Relaxed crystal structures

Cs2KYI6 (Fm-3m), relaxed in r2SCAN+rVV10:
{"group": "Fm-3m", "cell": {"a": 12.513}, "sites": [["Cs", "8c", 0.25, 0.25, 0.25], ["K", "4a", 0, 0, 0], ["Y", "4b", 0.5, 0.5, 0.5], ["I", "24e", 0.2609, 0, 0]]}

Cs2LiLuI6 (Fm-3m), relaxed in r2SCAN+rVV10:
{"group": "Fm-3m", "cell": {"a": 11.778}, "sites": [["Cs", "8c", 0.25, 0.25, 0.25], ["Li", "4a", 0, 0, 0], ["Lu", "4b", 0.5, 0.5, 0.5], ["I", "24e", 0.2497, 0, 0]]}

Cs2NaLuCl6 (Fm-3m), no spin, relaxed in r2SCAN+rVV10:
{"group": "Fm-3m", "cell": {"a": 10.55}, "sites": [["Cs", "8c", 0.25, 0.25, 0.25], ["Na", "4a", 0, 0, 0], ["Lu", "4b", 0.5, 0.5, 0.5], ["Cl", "24e", 0.2566, 0, 0]]}

Cs2KLuI6 (Fm-3m), relaxed in r2SCAN+rVV10:
{"group": "Fm-3m", "cell": {"a": 12.41}, "sites": [["Cs", "8c", 0.25, 0.25, 0.25], ["K", "4a", 0, 0, 0], ["Lu", "4b", 0.5, 0.5, 0.5], ["I", "24e", 0.263, 0, 0]]}
